Relaxed structures from a DFT study of Ga on Si's site at the 90° Shockley partial in Si (Fd-3m)

They can include metastable forms and reference structures, such as a clean host or a free molecule. Learned potentials proposed many of the starting structures, and made any amorphous part.

The defect in the dipole's cell (GaSi575, charge -1), relaxed in r2SCAN:
576
Lattice="18.8433 -18.9121 -0.0004 21.0148 18.9121 -0.0003 0 0 15.3992" pbc="T T T"
Si 23.084 -12.99 0.045
Si 18.67 -12.201 0.042
Si 25.256 -12.155 0.036
Si 11.93 -9.849 0.035
Si 14.169 -9.048 0.001
Si 9.705 -5.786 0.049
Si 30.717 5.797 0.048
Si 26.254 9.06 0.002
Si 21.784 9.853 -0.002
Si 28.494 9.859 0.035
Si 15.163 12.174 0.044
Si 21.752 12.213 0.043
Si 17.339 13.003 0.046
Si 21.006 -16.151 0.107
Si 16.552 -15.35 0.097
Si 16.455 -12.99 0.051
Si 7.474 -6.654 0.055
Si 9.695 -3.37 0.07
Si 31.769 -2.891 0.139
Si 5.066 -2.747 0.113
Si 35.356 2.755 0.113
Si 8.647 2.897 0.128
Si 30.727 3.382 0.069
Si 4.339 3.569 0.104
Si 32.948 6.664 0.054
Si 23.967 13.001 0.052
Si 17.249 15.356 0.102
Si 23.87 15.36 0.098
Si 19.423 16.163 0.103
Si 37.943 -0.393 0.198
Si 2.479 0.404 0.199
Si 4.737 -0.391 0.265
Si 35.684 0.399 0.267
Si 31.324 -0.611 0.538
Si 9.09 0.619 0.534
Si 29.044 -0.616 1.397
Si 11.36 0.628 1.422
Si 15.746 -0.397 1.687
Si 22.42 -0.386 1.747
Si 18.009 0.395 1.748
Si 24.684 0.404 1.686
Si 26.379 -5.914 1.844
Si 26.435 -3.572 1.78
Si 13.149 -3.473 1.823
Si 19.904 -3.54 1.822
Si 28.64 -2.885 1.76
Si 15.45 -2.742 1.816
Si 22.141 -2.735 1.811
Si 18.287 2.744 1.811
Si 24.976 2.75 1.814
Si 11.776 2.91 1.782
Si 27.276 3.483 1.822
Si 13.992 3.595 1.799
Si 20.524 3.55 1.822
Si 14.053 5.933 1.839
Si 15.295 -9.838 1.931
Si 21.949 -9.842 1.915
Si 28.522 -9.796 1.863
Si 17.527 -9.054 1.917
Si 24.145 -9.033 1.905
Si 30.733 -6.803 1.865
Si 17.562 -6.691 1.874
Si 24.174 -6.688 1.861
Si 13.086 -5.854 1.879
Si 19.796 -5.899 1.864
Si 20.631 5.91 1.864
Si 27.338 5.863 1.878
Si 16.258 6.705 1.862
Si 22.864 6.702 1.874
Si 9.686 6.8 1.857
Si 16.278 9.049 1.906
Si 22.897 9.065 1.918
Si 11.911 9.8 1.852
Si 25.128 9.85 1.931
Si 18.475 9.856 1.917
Si 17.692 -16.143 2.03
Si 19.889 -15.349 2.023
Si 13.09 -13.018 1.985
Si 19.786 -12.993 1.973
Si 15.317 -12.209 1.971
Si 21.983 -12.197 1.963
Si 10.814 -9.025 1.961
Si 10.827 -6.62 1.962
Si 32.905 -5.973 1.971
Si 6.317 -5.885 1.985
Si 6.244 -3.513 2.024
Si 34.989 -2.762 2.031
Si 8.465 -2.648 2.031
Si 31.956 2.652 2.03
Si 5.437 2.769 2.039
Si 34.176 3.521 2.023
Si 7.566 3.661 2.04
Si 7.508 5.992 1.966
Si 29.596 6.629 1.962
Si 29.609 9.034 1.961
Si 18.437 12.211 1.966
Si 25.105 12.22 1.971
Si 20.635 13.004 1.974
Si 20.532 15.36 2.024
Si 22.729 16.153 2.03
Si 32.857 -3.638 2.057
Si 1.407 -0.399 2.117
Si 39.013 0.409 2.117
Si 34.613 -0.417 2.212
Si 5.804 0.422 2.213
Si 8.085 -0.31 2.393
Si 32.331 0.313 2.401
Si 12.375 -0.304 3.417
Si 28.059 0.305 3.414
Si 25.763 -0.398 3.585
Si 14.67 0.405 3.587
Ga 29.646 -3.755 3.715
Si 16.554 -3.539 3.746
Si 23.214 -3.526 3.739
Si 18.816 -2.751 3.742
Si 25.44 -2.742 3.712
Si 12.025 -2.646 3.739
Si 19.086 -0.399 3.679
Si 21.343 0.408 3.678
Si 28.399 2.648 3.738
Si 14.999 2.748 3.715
Si 21.611 2.76 3.743
Si 17.221 3.54 3.739
Si 23.874 3.548 3.746
Si 10.773 3.759 3.733
Si 18.641 -9.841 3.847
Si 25.222 -9.833 3.834
Si 27.412 -9.054 3.788
Si 20.855 -9.046 3.836
Si 14.199 -6.667 3.808
Si 20.891 -6.688 3.793
Si 27.436 -6.74 3.768
Si 29.647 -6.078 3.771
Si 16.454 -5.902 3.793
Si 23.106 -5.884 3.781
Si 17.324 5.897 3.782
Si 23.971 5.911 3.793
Si 10.78 6.064 3.77
Si 12.999 6.74 3.769
Si 19.538 6.701 3.793
Si 26.226 6.678 3.808
Si 12.999 9.06 3.789
Si 19.569 9.06 3.837
Si 15.195 9.839 3.835
Si 21.784 9.853 3.848
Si 16.551 -15.35 3.947
Si 16.455 -12.989 3.901
Si 23.079 -12.996 3.895
Si 18.67 -12.201 3.892
Si 25.25 -12.163 3.885
Si 11.93 -9.849 3.885
Si 14.169 -9.048 3.851
Si 7.474 -6.654 3.904
Si 9.705 -5.787 3.899
Si 9.695 -3.37 3.919
Si 30.727 3.378 3.919
Si 30.718 5.794 3.898
Si 32.948 6.664 3.904
Si 26.254 9.059 3.851
Si 28.494 9.859 3.885
Si 15.161 12.173 3.887
Si 21.751 12.213 3.892
Si 17.336 13.004 3.897
Si 23.967 13 3.901
Si 23.869 15.36 3.947
Si 21.004 -16.153 3.956
Si 31.8 -2.872 3.993
Si 5.065 -2.747 3.962
Si 37.94 -0.393 4.049
Si 2.478 0.402 4.049
Si 35.355 2.756 3.962
Si 8.647 2.897 3.978
Si 4.336 3.565 3.954
Si 17.237 15.357 3.955
Si 19.415 16.161 3.957
Si 4.736 -0.392 4.114
Si 35.681 0.399 4.113
Si 31.343 -0.612 4.395
Si 9.09 0.619 4.384
Si 29.063 -0.621 5.282
Si 11.36 0.628 5.271
Si 15.746 -0.397 5.536
Si 24.684 0.403 5.534
Si 28.65 -2.889 5.65
Si 22.42 -0.386 5.596
Si 18.009 0.395 5.597
Si 11.776 2.91 5.631
Si 13.992 3.595 5.649
Si 28.522 -9.796 5.709
Si 30.734 -6.8 5.701
Si 17.563 -6.69 5.723
Si 24.176 -6.688 5.711
Si 13.085 -5.854 5.729
Si 19.796 -5.899 5.712
Si 26.38 -5.913 5.682
Si 26.445 -3.571 5.656
Si 13.149 -3.473 5.672
Si 19.904 -3.54 5.671
Si 15.45 -2.742 5.665
Si 22.141 -2.735 5.659
Si 18.287 2.744 5.66
Si 24.977 2.749 5.664
Si 27.278 3.483 5.671
Si 20.524 3.551 5.671
Si 14.053 5.933 5.689
Si 20.631 5.91 5.713
Si 27.338 5.863 5.728
Si 16.258 6.705 5.712
Si 22.864 6.702 5.723
Si 9.686 6.8 5.708
Si 11.91 9.802 5.722
Si 13.092 -13.015 5.835
Si 19.786 -12.993 5.823
Si 15.318 -12.208 5.82
Si 21.983 -12.197 5.813
Si 15.296 -9.837 5.78
Si 21.95 -9.842 5.766
Si 17.528 -9.053 5.767
Si 10.814 -9.025 5.811
Si 24.145 -9.033 5.753
Si 10.827 -6.62 5.811
Si 32.908 -5.976 5.817
Si 6.317 -5.885 5.835
Si 7.508 5.992 5.816
Si 29.596 6.63 5.811
Si 16.278 9.049 5.755
Si 29.609 9.034 5.81
Si 22.897 9.065 5.767
Si 25.128 9.85 5.78
Si 18.475 9.856 5.767
Si 18.437 12.211 5.814
Si 25.105 12.22 5.82
Si 20.636 13.005 5.824
Si 17.692 -16.142 5.88
Si 19.889 -15.349 5.873
Si 32.87 -3.641 5.89
Si 6.244 -3.513 5.874
Si 34.997 -2.76 5.903
Si 8.465 -2.648 5.881
Si 31.958 2.664 5.885
Si 5.437 2.769 5.889
Si 34.179 3.525 5.874
Si 7.566 3.661 5.891
Si 20.532 15.361 5.874
Si 22.729 16.153 5.88
Si 1.407 -0.399 5.968
Si 39.013 0.409 5.967
Si 34.618 -0.413 6.065
Si 5.804 0.422 6.063
Si 8.085 -0.31 6.243
Si 32.34 0.332 6.247
Si 12.375 -0.304 7.266
Si 28.051 0.323 7.259
Si 25.758 -0.395 7.436
Si 14.669 0.404 7.436
Si 19.085 -0.399 7.528
Si 21.341 0.408 7.527
Si 27.425 -9.043 7.636
Si 20.888 -6.688 7.643
Si 27.43 -6.722 7.614
Si 29.649 -6.043 7.613
Si 16.454 -5.902 7.643
Si 23.102 -5.884 7.63
Si 29.641 -3.735 7.585
Si 16.553 -3.539 7.595
Si 23.198 -3.527 7.594
Si 18.815 -2.751 7.591
Si 25.417 -2.739 7.563
Si 12.025 -2.646 7.588
Si 14.999 2.747 7.565
Si 28.395 2.662 7.595
Si 21.611 2.76 7.592
Si 17.221 3.539 7.588
Si 23.873 3.549 7.594
Si 10.774 3.758 7.583
Si 17.324 5.897 7.631
Si 23.971 5.912 7.642
Si 10.78 6.063 7.62
Si 13.002 6.733 7.623
Si 19.538 6.701 7.642
Si 13.005 9.05 7.644
Si 23.084 -12.99 7.744
Si 18.671 -12.201 7.742
Si 25.256 -12.155 7.734
Si 11.93 -9.848 7.735
Si 18.64 -9.841 7.697
Si 25.229 -9.821 7.683
Si 14.169 -9.047 7.701
Si 20.854 -9.047 7.685
Si 14.199 -6.667 7.658
Si 9.705 -5.786 7.748
Si 30.717 5.799 7.75
Si 26.225 6.679 7.657
Si 19.569 9.06 7.686
Si 26.254 9.06 7.7
Si 15.198 9.837 7.686
Si 21.784 9.853 7.697
Si 28.494 9.859 7.734
Si 15.165 12.172 7.733
Si 21.752 12.214 7.742
Si 17.34 13.003 7.747
Si 21.006 -16.151 7.806
Si 16.553 -15.349 7.797
Si 16.456 -12.989 7.751
Si 7.474 -6.654 7.754
Si 9.695 -3.37 7.768
Si 31.776 -2.889 7.825
Si 5.066 -2.747 7.812
Si 35.357 2.757 7.812
Si 8.647 2.897 7.828
Si 30.726 3.385 7.771
Si 4.339 3.569 7.803
Si 32.949 6.666 7.754
Si 23.967 13.001 7.751
Si 17.253 15.356 7.811
Si 23.87 15.36 7.797
Si 19.426 16.163 7.812
Si 37.945 -0.393 7.9
Si 2.479 0.404 7.899
Si 4.737 -0.391 7.964
Si 35.686 0.402 7.964
Si 31.335 -0.609 8.232
Si 9.09 0.619 8.233
Si 29.061 -0.616 9.114
Si 11.36 0.627 9.121
Si 15.745 -0.398 9.385
Si 22.416 -0.385 9.447
Si 18.007 0.395 9.446
Si 24.679 0.406 9.383
Si 26.374 -5.92 9.536
Si 26.434 -3.58 9.494
Si 13.148 -3.473 9.521
Si 19.897 -3.54 9.523
Si 28.652 -2.899 9.486
Si 15.448 -2.743 9.513
Si 22.131 -2.734 9.512
Si 18.287 2.744 9.509
Si 24.974 2.753 9.514
Si 11.777 2.909 9.482
Si 27.273 3.492 9.523
Si 13.993 3.591 9.5
Si 20.523 3.551 9.52
Si 14.056 5.929 9.542
Si 15.295 -9.838 9.63
Si 21.949 -9.842 9.615
Si 28.522 -9.794 9.56
Si 17.526 -9.054 9.617
Si 24.145 -9.034 9.603
Si 30.736 -6.784 9.553
Si 17.561 -6.691 9.573
Si 24.168 -6.689 9.56
Si 13.085 -5.854 9.578
Si 19.794 -5.899 9.562
Si 20.631 5.91 9.562
Si 27.336 5.87 9.58
Si 16.26 6.703 9.563
Si 22.863 6.703 9.572
Si 9.687 6.801 9.557
Si 16.281 9.048 9.605
Si 22.897 9.066 9.617
Si 11.906 9.811 9.562
Si 18.477 9.855 9.617
Si 25.128 9.852 9.629
Si 17.694 -16.142 9.73
Si 19.891 -15.348 9.723
Si 13.09 -13.017 9.685
Si 19.787 -12.992 9.673
Si 15.317 -12.209 9.67
Si 21.984 -12.196 9.663
Si 10.814 -9.024 9.661
Si 10.827 -6.619 9.661
Si 32.916 -5.979 9.666
Si 6.318 -5.884 9.684
Si 32.855 -3.646 9.74
Si 6.245 -3.512 9.723
Si 34.987 -2.759 9.741
Si 8.466 -2.647 9.73
Si 31.957 2.658 9.731
Si 5.438 2.77 9.739
Si 34.178 3.523 9.724
Si 7.567 3.663 9.74
Si 7.509 5.995 9.666
Si 29.595 6.633 9.662
Si 29.609 9.037 9.661
Si 18.44 12.21 9.665
Si 25.105 12.222 9.669
Si 20.638 13.004 9.674
Si 20.539 15.361 9.727
Si 22.735 16.154 9.732
Si 1.41 -0.398 9.818
Si 39.016 0.41 9.818
Si 34.618 -0.411 9.913
Si 5.805 0.423 9.913
Si 8.086 -0.31 10.093
Si 32.336 0.319 10.093
Si 12.375 -0.305 11.116
Si 28.05 0.316 11.109
Si 25.754 -0.394 11.284
Si 14.67 0.401 11.286
Si 29.649 -3.743 11.43
Si 16.548 -3.54 11.446
Si 23.202 -3.527 11.437
Si 18.807 -2.75 11.441
Si 25.426 -2.739 11.412
Si 12.025 -2.646 11.439
Si 19.082 -0.399 11.378
Si 21.338 0.41 11.377
Si 15.001 2.743 11.415
Si 28.396 2.659 11.437
Si 21.609 2.761 11.442
Si 17.222 3.538 11.439
Si 23.871 3.552 11.444
Si 10.774 3.759 11.432
Si 18.64 -9.841 11.547
Si 25.228 -9.821 11.534
Si 20.855 -9.047 11.535
Si 27.425 -9.045 11.488
Si 14.198 -6.668 11.508
Si 20.887 -6.688 11.492
Si 27.427 -6.724 11.467
Si 29.648 -6.05 11.47
Si 16.452 -5.902 11.493
Si 23.101 -5.884 11.481
Si 17.325 5.896 11.482
Si 23.97 5.915 11.492
Si 10.78 6.064 11.47
Si 13 6.739 11.469
Si 19.54 6.7 11.493
Si 26.223 6.686 11.507
Si 13.001 9.061 11.489
Si 19.571 9.059 11.536
Si 15.198 9.837 11.535
Si 21.786 9.853 11.547
Si 16.553 -15.349 11.647
Si 16.455 -12.989 11.601
Si 23.084 -12.989 11.594
Si 18.671 -12.201 11.591
Si 25.257 -12.155 11.585
Si 11.929 -9.849 11.585
Si 14.168 -9.048 11.551
Si 7.474 -6.652 11.604
Si 9.705 -5.786 11.599
Si 9.696 -3.37 11.619
Si 30.727 3.381 11.619
Si 30.717 5.797 11.598
Si 32.948 6.664 11.604
Si 26.253 9.064 11.55
Si 28.493 9.861 11.585
Si 15.166 12.171 11.587
Si 21.753 12.213 11.592
Si 17.34 13.003 11.596
Si 23.969 13.001 11.601
Si 23.874 15.361 11.647
Si 21.007 -16.15 11.656
Si 31.777 -2.888 11.681
Si 5.069 -2.746 11.662
Si 37.943 -0.392 11.749
Si 2.482 0.405 11.749
Si 35.357 2.757 11.662
Si 8.648 2.898 11.678
Si 4.34 3.57 11.653
Si 17.24 15.356 11.656
Si 19.418 16.162 11.657
Si 4.739 -0.39 11.814
Si 35.684 0.401 11.815
Si 31.333 -0.608 12.086
Si 9.09 0.62 12.083
Si 29.059 -0.615 12.966
Si 11.361 0.628 12.971
Si 15.745 -0.398 13.237
Si 24.677 0.408 13.233
Si 26.433 -3.58 13.346
Si 28.651 -2.9 13.323
Si 22.414 -0.384 13.294
Si 18.007 0.395 13.298
Si 11.777 2.909 13.331
Si 13.993 3.591 13.346
Si 28.521 -9.794 13.412
Si 30.735 -6.784 13.412
Si 17.56 -6.691 13.423
Si 24.168 -6.689 13.411
Si 13.085 -5.854 13.429
Si 19.793 -5.9 13.412
Si 26.374 -5.92 13.39
Si 13.148 -3.474 13.372
Si 19.895 -3.54 13.368
Si 15.449 -2.743 13.366
Si 22.129 -2.734 13.355
Si 18.287 2.744 13.361
Si 24.973 2.754 13.362
Si 27.272 3.494 13.367
Si 20.523 3.551 13.372
Si 14.056 5.928 13.386
Si 20.631 5.91 13.413
Si 27.335 5.872 13.425
Si 16.26 6.704 13.411
Si 22.864 6.703 13.424
Si 9.687 6.801 13.407
Si 11.906 9.811 13.412
Si 13.09 -13.018 13.535
Si 19.787 -12.992 13.522
Si 15.317 -12.21 13.52
Si 21.984 -12.196 13.513
Si 15.294 -9.839 13.48
Si 21.949 -9.842 13.465
Si 17.526 -9.055 13.467
Si 10.814 -9.024 13.511
Si 24.145 -9.034 13.454
Si 10.827 -6.619 13.511
Si 32.915 -5.98 13.519
Si 6.318 -5.884 13.535
Si 7.509 5.994 13.516
Si 29.595 6.632 13.511
Si 16.28 9.049 13.455
Si 29.609 9.036 13.51
Si 22.897 9.066 13.468
Si 18.477 9.855 13.466
Si 25.128 9.851 13.481
Si 18.439 12.21 13.515
Si 25.105 12.222 13.521
Si 20.637 13.005 13.523
Si 17.693 -16.142 13.58
Si 19.89 -15.348 13.573
Si 32.852 -3.647 13.599
Si 6.246 -3.512 13.574
Si 34.984 -2.76 13.591
Si 8.466 -2.647 13.581
Si 31.957 2.656 13.581
Si 5.438 2.77 13.589
Si 34.177 3.521 13.574
Si 7.567 3.663 13.59
Si 20.538 15.361 13.572
Si 22.734 16.154 13.578
Si 1.41 -0.398 13.666
Si 39.015 0.41 13.667
Si 34.617 -0.412 13.764
Si 5.805 0.423 13.763
Si 8.086 -0.31 13.943
Si 32.334 0.317 13.95
Si 12.375 -0.304 14.966
Si 28.045 0.334 14.953
Si 25.754 -0.393 15.131
Si 14.669 0.404 15.136
Si 19.085 -0.399 15.228
Si 21.341 0.408 15.228
Si 27.425 -9.044 15.34
Si 20.887 -6.688 15.342
Si 27.429 -6.723 15.321
Si 29.647 -6.044 15.328
Si 16.454 -5.902 15.343
Si 23.101 -5.884 15.332
Si 29.636 -3.736 15.276
Si 16.553 -3.539 15.296
Si 23.194 -3.526 15.28
Si 18.815 -2.751 15.293
Si 25.412 -2.738 15.258
Si 12.025 -2.646 15.289
Si 14.999 2.747 15.265
Si 28.394 2.669 15.28
Si 21.611 2.76 15.292
Si 17.221 3.539 15.289
Si 23.873 3.549 15.296
Si 10.774 3.758 15.282
Si 17.324 5.897 15.332
Si 23.971 5.912 15.343
Si 10.78 6.062 15.32
Si 13.002 6.732 15.314
Si 19.538 6.701 15.343
Si 13.005 9.049 15.333
Si 18.639 -9.841 15.397
Si 25.229 -9.821 15.384
Si 20.854 -9.047 15.385
Si 14.199 -6.667 15.358
Si 26.225 6.679 15.358
Si 19.569 9.06 15.387
Si 15.197 9.838 15.385
